Relaxed structures: amorphous Al0.7Sn0.3O1.2N0.3 on GaN

The learned potential PET-MAD made the insulator by melting and quenching. DFT then relaxed each cell, the stacks only partly.

A periodic stack with two interfaces, and hydrogen caps where the channel is cut (Al35Ga120H18N137O66Sn15), relaxed in r2SCAN:
391
Lattice="9.5674 5.5237 0 -9.5674 5.5237 0 0 0 46.0436" pbc="T T T"
Ga 1.609 2.67 0
Ga 3.103 5.514 0.043
Ga 6.284 5.481 0.044
Ga -1.611 8.269 0.054
Ga 0.01 10.978 0.077
Ga 4.806 8.265 0.21
N -1.581 4.503 0.618
N 1.546 4.527 0.61
N 4.705 4.52 0.616
N 7.926 4.598 0.647
N -6.37 7.275 0.608
N -3.168 7.314 0.64
N 0.003 7.335 0.594
N 1.638 10.064 0.609
N 0.038 1.773 0.665
N -4.735 4.598 0.691
N 3.165 7.348 0.671
N 6.39 7.298 0.694
Ga 0.004 1.839 2.601
Ga -4.777 4.618 2.615
Ga -1.594 4.59 2.571
Ga 1.581 4.591 2.582
Ga 4.77 4.587 2.583
Ga 7.965 4.606 2.607
Ga -6.375 7.351 2.571
Ga -3.189 7.357 2.588
Ga 0.008 7.363 2.566
Ga 3.174 7.366 2.611
Ga 6.391 7.357 2.624
Ga 1.612 10.115 2.57
N 0 0 3.237
N -4.784 2.762 3.237
N -1.595 2.762 3.237
N 1.595 2.762 3.237
N 4.784 2.762 3.237
N -6.378 5.524 3.237
N -3.189 5.524 3.237
N 0 5.524 3.237
N 3.189 5.524 3.237
N 6.378 5.524 3.237
N -1.595 8.286 3.237
N 1.595 8.286 3.237
Ga 0 0 5.194
Ga -4.784 2.762 5.194
Ga -1.595 2.762 5.194
Ga 1.595 2.762 5.194
Ga 4.784 2.762 5.194
Ga -6.378 5.524 5.194
Ga -3.189 5.524 5.194
Ga 0 5.524 5.194
Ga 3.189 5.524 5.194
Ga 6.378 5.524 5.194
Ga -1.595 8.286 5.194
Ga 1.595 8.286 5.194
N -3.189 1.841 5.834
N 0 1.841 5.834
N 3.189 1.841 5.834
N -7.973 4.603 5.834
N -4.784 4.603 5.834
N -1.595 4.603 5.834
N 1.595 4.603 5.834
N 4.784 4.603 5.834
N 7.973 4.603 5.834
N -3.189 7.365 5.834
N 0 7.365 5.834
N 3.189 7.365 5.834
Ga -3.189 1.841 7.791
Ga 0 1.841 7.791
Ga 3.189 1.841 7.791
Ga -7.973 4.603 7.791
Ga -4.784 4.603 7.791
Ga -1.595 4.603 7.791
Ga 1.595 4.603 7.791
Ga 4.784 4.603 7.791
Ga 7.973 4.603 7.791
Ga -3.189 7.365 7.791
Ga 0 7.365 7.791
Ga 3.189 7.365 7.791
N 0 0 8.432
N -4.784 2.762 8.432
N -1.595 2.762 8.432
N 1.595 2.762 8.432
N 4.784 2.762 8.432
N -6.378 5.524 8.432
N -3.189 5.524 8.432
N 0 5.524 8.432
N 3.189 5.524 8.432
N 6.378 5.524 8.432
N -1.595 8.286 8.432
N 1.595 8.286 8.432
Ga 0 0 10.389
Ga -4.784 2.762 10.389
Ga -1.595 2.762 10.389
Ga 1.595 2.762 10.389
Ga 4.784 2.762 10.389
Ga -6.378 5.524 10.389
Ga -3.189 5.524 10.389
Ga 0 5.524 10.389
Ga 3.189 5.524 10.389
Ga 6.378 5.524 10.389
Ga -1.595 8.286 10.389
Ga 1.595 8.286 10.389
N -3.189 1.841 11.029
N 0 1.841 11.029
N 3.189 1.841 11.029
N -7.973 4.603 11.029
N -4.784 4.603 11.029
N -1.595 4.603 11.029
N 1.595 4.603 11.029
N 4.784 4.603 11.029
N 7.973 4.603 11.029
N -3.189 7.365 11.029
N 0 7.365 11.029
N 3.189 7.365 11.029
H -3.189 1.841 12.049
H 0 1.841 12.049
H 3.189 1.841 12.049
H -7.973 4.603 12.049
H -1.595 4.603 12.049
H 4.784 4.603 12.049
H -3.189 7.365 12.049
H 0 7.365 12.049
H 3.189 7.365 12.049
H -3.189 1.841 16.009
H 0 1.841 16.009
H 3.189 1.841 16.009
H -7.973 4.603 16.009
H -1.595 4.603 16.009
H 4.784 4.603 16.009
H -3.189 7.365 16.009
H 0 7.365 16.009
H 3.189 7.365 16.009
N -3.189 1.841 17.029
N 0 1.841 17.029
N 3.189 1.841 17.029
N -7.973 4.603 17.029
N -4.784 4.603 17.029
N -1.595 4.603 17.029
N 1.595 4.603 17.029
N 4.784 4.603 17.029
N 7.973 4.603 17.029
N -3.189 7.365 17.029
N 0 7.365 17.029
N 3.189 7.365 17.029
Ga 0 0 17.669
Ga -4.784 2.762 17.669
Ga -1.595 2.762 17.669
Ga 1.595 2.762 17.669
Ga 4.784 2.762 17.669
Ga -6.378 5.524 17.669
Ga -3.189 5.524 17.669
Ga 0 5.524 17.669
Ga 3.189 5.524 17.669
Ga 6.378 5.524 17.669
Ga -1.595 8.286 17.669
Ga 1.595 8.286 17.669
N 0 0 19.626
N -4.784 2.762 19.626
N -1.595 2.762 19.626
N 1.595 2.762 19.626
N 4.784 2.762 19.626
N -6.378 5.524 19.626
N -3.189 5.524 19.626
N 0 5.524 19.626
N 3.189 5.524 19.626
N 6.378 5.524 19.626
N -1.595 8.286 19.626
N 1.595 8.286 19.626
Ga -3.189 1.841 20.266
Ga 0 1.841 20.266
Ga 3.189 1.841 20.266
Ga -7.973 4.603 20.266
Ga -4.784 4.603 20.266
Ga -1.595 4.603 20.266
Ga 1.595 4.603 20.266
Ga 4.784 4.603 20.266
Ga 7.973 4.603 20.266
Ga -3.189 7.365 20.266
Ga 0 7.365 20.266
Ga 3.189 7.365 20.266
N -3.189 1.841 22.223
N 0 1.841 22.223
N 3.189 1.841 22.223
N -7.973 4.603 22.223
N -4.784 4.603 22.223
N -1.595 4.603 22.223
N 1.595 4.603 22.223
N 4.784 4.603 22.223
N 7.973 4.603 22.223
N -3.189 7.365 22.223
N 0 7.365 22.223
N 3.189 7.365 22.223
Ga 0 0 22.863
Ga -4.784 2.762 22.863
Ga -1.595 2.762 22.863
Ga 1.595 2.762 22.863
Ga 4.784 2.762 22.863
Ga -6.378 5.524 22.863
Ga -3.189 5.524 22.863
Ga 0 5.524 22.863
Ga 3.189 5.524 22.863
Ga 6.378 5.524 22.863
Ga -1.595 8.286 22.863
Ga 1.595 8.286 22.863
N 0 0 24.82
N -4.784 2.762 24.82
N -1.595 2.762 24.82
N 1.595 2.762 24.82
N 4.784 2.762 24.82
N -6.378 5.524 24.82
N -3.189 5.524 24.82
N 0 5.524 24.82
N 3.189 5.524 24.82
N 6.378 5.524 24.82
N -1.595 8.286 24.82
N 1.595 8.286 24.82
Ga 3.187 1.858 25.444
Ga -3.19 1.856 25.472
Ga 0.001 1.852 25.481
Ga -4.781 4.612 25.458
Ga -1.6 4.608 25.491
Ga 1.6 4.609 25.463
Ga 4.785 4.614 25.45
Ga -3.19 7.36 25.47
Ga -0.001 7.372 25.481
Ga 3.187 7.375 25.485
Ga -1.588 10.127 25.484
Ga 1.588 10.126 25.472
N -3.186 1.903 27.408
N 0.019 1.904 27.433
N 3.184 1.963 27.368
N -8.01 4.633 27.412
N -4.792 4.68 27.37
N 1.622 4.668 27.42
N 4.814 4.67 27.396
N -3.201 7.391 27.422
N -0.03 7.402 27.44
N 3.174 7.412 27.431
N 7.987 4.626 27.483
N -1.597 4.659 27.454
Ga 4.785 2.825 28
Ga -6.409 5.614 28.001
Ga 6.399 5.604 28.01
Ga 0.012 0.062 28.081
Ga -1.594 2.825 28.144
Ga -4.782 2.852 28.08
Ga 1.607 2.853 28.056
Ga -3.215 5.55 28.111
Ga 0.015 5.561 28.05
Ga 3.231 5.579 28.058
Ga -1.626 8.292 28.093
Ga 1.562 8.332 28.121
O 5.164 3.118 29.831
N -6.5 5.902 29.812
N -4.951 3.129 29.918
O 0.24 5.462 29.911
O 6.477 5.625 29.937
O -0.044 0.443 29.978
N -1.633 2.736 30.002
O 1.661 2.981 30.038
N 3.381 5.469 30.039
O -1.759 7.991 29.993
N 1.454 8.217 30.027
N -3.407 5.612 30.069
Al -5.155 4.889 30.441
Al 1.606 1.179 30.464
Al 5.052 4.733 30.599
Al -1.688 1.036 30.656
Al 1.707 4.734 30.675
Al -3.379 7.398 30.675
Sn 3.214 7.492 30.693
Sn -2.007 4.356 31.099
Sn -0.09 7.488 31.081
O -1.188 6.095 32.077
O -5.437 4.808 32.194
O -7.966 6.322 32.183
O -4.071 7.515 32.236
N 1.619 5.731 32.343
O 5.168 4.755 32.375
O -0.216 8.892 32.538
O -3.039 3.318 32.587
O -0.527 3.701 32.605
N 7.843 6.254 32.56
O 3.692 7.745 32.661
Al -6.573 5.714 33.147
Sn 0.054 10.803 33.109
Al -4.688 3.521 33.169
Al 0.039 5.248 33.235
Al 4.796 3.044 33.409
Al -1.426 2.461 33.478
Al 6.384 5.4 33.631
Sn 3.148 6.1 33.767
O -7.733 4.693 34.092
O 3.446 4.091 34.205
O 0.186 1.685 34.323
N -5.945 7.064 34.279
O -3.227 9.091 34.278
O 5.15 6.559 34.431
O -4.954 4.317 34.717
O -0.931 6.085 34.666
Sn 1.935 2.694 34.817
O 0.896 4.451 34.851
O -2.254 3.182 35.002
O -0.399 9.451 35.132
O 7.341 5.954 35.156
Al 1.368 8.961 35.212
Sn -1.959 7.923 35.278
N 2.082 7.183 35.355
Al -5.005 5.895 35.482
Al -2.052 4.853 35.584
O -3.223 6.254 35.707
Al 6.296 7.319 35.726
Al 8.295 5.078 36.291
Sn 0.594 5.892 36.317
O 1.549 2.375 36.885
O -0.678 7.451 36.878
O 5.042 7.803 36.932
O -2.324 9.292 36.932
O 1.906 9.39 36.886
O -5.771 6.013 37.038
N -0.932 4.645 37.123
O -0.051 0.386 37.243
O -2.243 1.866 37.302
Sn 3.088 7.724 37.288
Sn -7.62 5.854 37.525
Sn -0.419 2.588 37.563
O 1.789 6.247 37.906
Al -1.528 8.363 38.199
Al -3.49 2.493 38.482
Al -1.51 5.266 38.893
N -2.807 4.015 39.286
N 3.669 8.095 39.257
O -1.626 7.042 39.377
O -0.346 2.228 39.503
O -7.562 5.345 39.48
O 6.009 6.5 39.514
O -1.288 9.57 39.47
O 0.142 4.999 39.654
Al 1.498 6.21 39.733
O 3.224 5.343 39.869
O 0.937 7.949 39.912
Al 2.313 9.101 39.958
Al 4.39 6.661 40.271
Al -0.116 3.547 40.721
Sn 7.739 5.648 40.661
Al -0.685 8.128 40.723
Al -2.943 3.824 41.073
Al 2.586 4.484 41.25
Al -7.567 5.958 41.244
O 1.471 3.207 41.369
O -2.267 2.019 41.489
O -7.2 4.196 41.608
O 6.245 4.749 41.721
O 1.749 5.967 41.679
O 0.382 0.878 41.825
O -1.408 4.45 41.77
O -0.8 9.565 41.845
O -6.164 6.719 42.001
O -4.298 4.319 42.133
O -3.081 6.891 42.16
O -0.448 7.12 42.215
N 4.446 7.065 42.15
O 3.734 4.066 42.477
Al -1.59 5.871 42.94
Sn -3.249 8.73 42.988
Al -4.469 5.953 43.115
Sn 3.506 8.866 43.068
Al 3.141 2.492 43.156
Al 1.112 6.531 43.226
Al 4.141 5.604 43.269
Sn 6.359 7.328 43.287
Al -0.055 9.242 43.421
Al 0.124 1.409 43.495
N 1.531 8.266 43.94
O 1.624 2.304 44.141
O -5.883 5.151 44.141
O -0.144 5.62 44.143
N -4.783 7.833 44.095
N -1.447 2.13 44.186
O -2.95 5.509 44.173
O 5.719 5.494 44.217
O -1.605 8.63 44.236
O 2.719 5.768 44.269
O 0.158 10.826 44.26
O -4.63 2.717 44.431
Ga 1.609 8.241 45.912
Ga -1.568 2.644 45.992
Ga -6.316 5.431 45.966
Ga -3.137 5.457 46.007
Ga -0.044 5.463 45.993
Ga -4.778 8.171 45.977

A periodic stack with two interfaces, and hydrogen caps where the channel is cut (Al35Ga120H18N137O66Sn15), relaxed in r2SCAN:
391
Lattice="9.5674 5.5237 0 -9.5674 5.5237 0 0 0 46.3938" pbc="T T T"
Ga -1.565 2.729 0.042
Ga -4.741 2.795 0.042
Ga 3.215 5.528 0.048
Ga -3.23 5.581 0.035
Ga 6.377 5.574 -0.005
Ga -1.622 8.317 0.081
Ga -4.759 8.291 0.152
N 0.053 1.824 0.61
N -4.819 4.639 0.631
N -1.618 4.601 0.598
N 1.575 4.619 0.58
N 7.976 4.657 0.628
N 0.019 7.38 0.578
N 1.562 10.116 0.61
N -3.172 1.867 0.687
N 4.805 4.625 0.67
N -6.386 7.358 0.653
N -3.175 7.381 0.746
N 3.234 7.365 0.657
Ga -3.186 1.844 2.612
Ga 0.013 1.831 2.567
Ga 3.179 1.836 2.596
Ga -4.792 4.612 2.588
Ga -1.595 4.603 2.569
Ga 1.586 4.601 2.56
Ga 4.791 4.612 2.612
Ga 7.978 4.62 2.577
Ga -3.185 7.365 2.648
Ga 0.007 7.364 2.563
Ga 3.195 7.367 2.602
Ga 1.583 10.13 2.565
N 0 0 3.237
N -4.784 2.762 3.237
N -1.595 2.762 3.237
N 1.595 2.762 3.237
N 4.784 2.762 3.237
N -6.378 5.524 3.237
N -3.189 5.524 3.237
N 0 5.524 3.237
N 3.189 5.524 3.237
N 6.378 5.524 3.237
N -1.595 8.286 3.237
N 1.595 8.286 3.237
Ga 0 0 5.194
Ga -4.784 2.762 5.194
Ga -1.595 2.762 5.194
Ga 1.595 2.762 5.194
Ga 4.784 2.762 5.194
Ga -6.378 5.524 5.194
Ga -3.189 5.524 5.194
Ga 0 5.524 5.194
Ga 3.189 5.524 5.194
Ga 6.378 5.524 5.194
Ga -1.595 8.286 5.194
Ga 1.595 8.286 5.194
N -3.189 1.841 5.835
N 0 1.841 5.835
N 3.189 1.841 5.835
N -7.973 4.603 5.835
N -4.784 4.603 5.835
N -1.595 4.603 5.835
N 1.595 4.603 5.835
N 4.784 4.603 5.835
N 7.973 4.603 5.835
N -3.189 7.365 5.835
N 0 7.365 5.835
N 3.189 7.365 5.835
Ga -3.189 1.841 7.792
Ga 0 1.841 7.792
Ga 3.189 1.841 7.792
Ga -7.973 4.603 7.792
Ga -4.784 4.603 7.792
Ga -1.595 4.603 7.792
Ga 1.595 4.603 7.792
Ga 4.784 4.603 7.792
Ga 7.973 4.603 7.792
Ga -3.189 7.365 7.792
Ga 0 7.365 7.792
Ga 3.189 7.365 7.792
N 0 0 8.432
N -4.784 2.762 8.432
N -1.595 2.762 8.432
N 1.595 2.762 8.432
N 4.784 2.762 8.432
N -6.378 5.524 8.432
N -3.189 5.524 8.432
N 0 5.524 8.432
N 3.189 5.524 8.432
N 6.378 5.524 8.432
N -1.595 8.286 8.432
N 1.595 8.286 8.432
Ga 0 0 10.389
Ga -4.784 2.762 10.389
Ga -1.595 2.762 10.389
Ga 1.595 2.762 10.389
Ga 4.784 2.762 10.389
Ga -6.378 5.524 10.389
Ga -3.189 5.524 10.389
Ga 0 5.524 10.389
Ga 3.189 5.524 10.389
Ga 6.378 5.524 10.389
Ga -1.595 8.286 10.389
Ga 1.595 8.286 10.389
N -3.189 1.841 11.029
N 0 1.841 11.029
N 3.189 1.841 11.029
N -7.973 4.603 11.029
N -4.784 4.603 11.029
N -1.595 4.603 11.029
N 1.595 4.603 11.029
N 4.784 4.603 11.029
N 7.973 4.603 11.029
N -3.189 7.365 11.029
N 0 7.365 11.029
N 3.189 7.365 11.029
H -3.189 1.841 12.049
H 0 1.841 12.049
H 3.189 1.841 12.049
H -7.973 4.603 12.049
H -1.595 4.603 12.049
H 4.784 4.603 12.049
H -3.189 7.365 12.049
H 0 7.365 12.049
H 3.189 7.365 12.049
H -3.189 1.841 16.009
H 0 1.841 16.009
H 3.189 1.841 16.009
H -7.973 4.603 16.009
H -1.595 4.603 16.009
H 4.784 4.603 16.009
H -3.189 7.365 16.009
H 0 7.365 16.009
H 3.189 7.365 16.009
N -3.189 1.841 17.029
N 0 1.841 17.029
N 3.189 1.841 17.029
N -7.973 4.603 17.029
N -4.784 4.603 17.029
N -1.595 4.603 17.029
N 1.595 4.603 17.029
N 4.784 4.603 17.029
N 7.973 4.603 17.029
N -3.189 7.365 17.029
N 0 7.365 17.029
N 3.189 7.365 17.029
Ga 0 0 17.669
Ga -4.784 2.762 17.669
Ga -1.595 2.762 17.669
Ga 1.595 2.762 17.669
Ga 4.784 2.762 17.669
Ga -6.378 5.524 17.669
Ga -3.189 5.524 17.669
Ga 0 5.524 17.669
Ga 3.189 5.524 17.669
Ga 6.378 5.524 17.669
Ga -1.595 8.286 17.669
Ga 1.595 8.286 17.669
N 0 0 19.626
N -4.784 2.762 19.626
N -1.595 2.762 19.626
N 1.595 2.762 19.626
N 4.784 2.762 19.626
N -6.378 5.524 19.626
N -3.189 5.524 19.626
N 0 5.524 19.626
N 3.189 5.524 19.626
N 6.378 5.524 19.626
N -1.595 8.286 19.626
N 1.595 8.286 19.626
Ga -3.189 1.841 20.266
Ga 0 1.841 20.266
Ga 3.189 1.841 20.266
Ga -7.973 4.603 20.266
Ga -4.784 4.603 20.266
Ga -1.595 4.603 20.266
Ga 1.595 4.603 20.266
Ga 4.784 4.603 20.266
Ga 7.973 4.603 20.266
Ga -3.189 7.365 20.266
Ga 0 7.365 20.266
Ga 3.189 7.365 20.266
N -3.189 1.841 22.223
N 0 1.841 22.223
N 3.189 1.841 22.223
N -7.973 4.603 22.223
N -4.784 4.603 22.223
N -1.595 4.603 22.223
N 1.595 4.603 22.223
N 4.784 4.603 22.223
N 7.973 4.603 22.223
N -3.189 7.365 22.223
N 0 7.365 22.223
N 3.189 7.365 22.223
Ga 0 0 22.863
Ga -4.784 2.762 22.863
Ga -1.595 2.762 22.863
Ga 1.595 2.762 22.863
Ga 4.784 2.762 22.863
Ga -6.378 5.524 22.863
Ga -3.189 5.524 22.863
Ga 0 5.524 22.863
Ga 3.189 5.524 22.863
Ga 6.378 5.524 22.863
Ga -1.595 8.286 22.863
Ga 1.595 8.286 22.863
N 0 0 24.82
N -4.784 2.762 24.82
N -1.595 2.762 24.82
N 1.595 2.762 24.82
N 4.784 2.762 24.82
N -6.378 5.524 24.82
N -3.189 5.524 24.82
N 0 5.524 24.82
N 3.189 5.524 24.82
N 6.378 5.524 24.82
N -1.595 8.286 24.82
N 1.595 8.286 24.82
Ga 1.569 4.603 25.433
Ga 4.803 4.591 25.439
Ga -3.198 1.845 25.503
Ga -0.01 1.847 25.461
Ga -4.777 4.602 25.475
Ga -1.592 4.597 25.489
Ga -6.372 7.36 25.456
Ga -3.185 7.358 25.491
Ga 0 7.37 25.498
Ga 3.19 7.395 25.473
Ga -1.607 10.115 25.46
Ga 1.603 10.118 25.451
N 0.003 1.837 27.404
N -4.775 4.599 27.401
N -1.571 4.585 27.436
N 1.554 4.627 27.414
N 4.778 4.572 27.417
N -6.367 7.354 27.393
N 6.333 7.357 27.433
N -1.631 10.089 27.389
N 1.62 10.09 27.387
N -3.193 7.344 27.458
N 0.001 7.371 27.457
N 3.164 7.368 27.475
Ga 3.187 5.506 27.744
Ga -0.001 11.017 27.894
Ga 1.599 2.758 28.013
Ga -6.364 5.51 28.006
Ga -1.604 2.722 28.147
Ga -3.19 5.48 28.066
Ga -0.027 5.535 28.119
Ga 6.38 5.537 28.096
Ga -4.796 8.256 28.081
Ga -1.606 8.266 28.133
Ga 1.572 8.297 28.171
Ga 4.773 8.29 28.232
O -0.06 10.811 29.698
O 1.867 3.025 29.77
O -2.925 5.315 29.921
O 6.274 5.37 29.906
O -6.44 5.57 29.88
N -1.747 2.647 29.994
O -0.084 5.805 30.032
O -4.79 8.218 29.973
N -4.916 3.097 30.05
N -1.586 8.143 30.096
N 1.537 8.471 30.159
Al -3.244 3.608 30.661
Al -6.389 3.945 30.725
Al -0.173 9.323 30.701
Al -1.702 6.307 30.756
Sn 2.984 1.865 30.855
Sn 6.368 3.703 30.918
Sn -0.716 1.249 31.022
Sn 1.335 6.676 31.24
O 1.197 1.146 31.686
O -1.082 10.351 31.872
O 2.235 5.162 31.983
O -3.459 3.755 32.408
O -1.812 6.009 32.435
O -6.662 4.245 32.477
O -1.426 2.092 32.675
N -5.882 7.102 32.707
O 0.625 7.692 32.757
N -3.047 9.023 32.869
Al -3.072 2.311 33.468
Sn -7.532 6.061 33.516
Al 2.296 4.48 33.61
Al 7.793 4.751 33.613
O 4.668 7.53 33.686
O 1.371 3.015 33.934
Al -5.814 3.484 33.853
Sn -2.872 5.175 33.916
Sn -4.541 8.149 33.857
O 4.03 4.554 33.974
O 6.612 6.072 34.047
N 0.074 0.164 34.164
Sn -0.398 2.282 34.427
Al 1.005 7.391 34.44
O -4.846 4.789 34.563
Al 4.885 5.991 34.588
O 1.603 5.683 34.737
N -2.188 3.429 34.843
O 2.34 8.503 34.919
N -3.341 6.82 35.129
O -1.683 9.486 35.317
O 3.842 2.338 35.431
O -7.026 5.606 35.499
O -0.303 7.099 35.591
Al -1.922 7.788 35.9
Al -5.268 6.06 35.954
O 4.546 6.247 36.233
Sn -0.286 10.87 36.187
N -0.617 1.759 36.426
Al 2.424 9.544 36.392
Sn 0.839 5.409 36.594
Al -1.861 3.041 36.715
Al 3.895 3.13 36.981
O -5.551 4.265 37.126
N -0.895 4.615 37.283
N 0.86 9.697 37.314
O 2.321 3.874 37.44
O 5.282 4.097 37.51
O 1.714 6.888 37.521
O -3.261 2.352 37.615
O -5.468 6.987 37.654
O -2.173 7.755 37.697
Al 5.232 6.124 37.788
Sn -4.48 3.581 38.691
Sn -1.624 5.909 38.656
O -3.503 5.404 38.766
Sn 0.011 8.75 38.847
Al -3.138 9.151 38.84
O 4.135 7.217 39.004
Al 1.777 3.511 39.094
Al 2.378 6.907 39.113
Al -4.878 6.479 39.205
O -1.554 9.809 39.275
O 0.441 2.458 39.4
O 5.773 5.378 39.418
O 1.866 5.231 39.746
N -0.353 7 39.728
O 1.901 8.514 39.842
O -5.661 4.988 39.885
O -4.2 8.022 39.94
O -3.254 2.963 40.259
O 2.739 2.526 40.367
O -0.994 4.568 40.571
Al 0.371 5.637 40.649
Al 1.088 1.71 40.811
Al -7.029 4.364 40.81
Sn 5.709 6.68 40.863
Al 4.214 2.883 41.315
O -8.142 5.613 41.325
Al -1.671 3.123 41.358
O -2.194 1.382 42.035
O 0.1 2.511 42.11
O 1.066 6.12 42.194
O 3.604 4.19 42.4
O 2.859 9.269 42.425
O -5.014 7.166 42.525
N 4.733 6.83 42.602
O -1.919 6.753 42.662
O -2.518 3.759 42.82
O 6.334 3.93 42.802
O -0.018 8.831 42.883
Al -0.216 7.092 43.113
Al 4.89 5.088 43.435
Sn 1.73 4.635 43.531
Al 3.638 8.091 43.494
Al -1.489 9.79 43.544
Al 1.457 9.868 43.533
Al -3.09 2.052 43.62
Al -1.993 5.217 43.585
Al -3.348 7.656 43.6
Al 0.017 1.777 43.759
Al -6.158 7.242 43.919
N 1.707 2.663 44.327
N -0.145 5.525 44.346
N -0.033 10.98 44.25
O -6.701 5.645 44.493
O 6.232 5.809 44.547
O -1.482 2.339 44.614
O -4.535 2.846 44.599
O 3.3 5.466 44.567
O -3.218 5.933 44.625
O 2.098 8.392 44.558
O -4.826 8.169 44.718
O -1.948 8.465 44.679
Ga -0.008 11.037 46.231
Ga 1.627 2.765 46.328
Ga -0.047 5.539 46.27
Ga -6.429 5.512 46.355
Ga 1.662 8.276 46.382
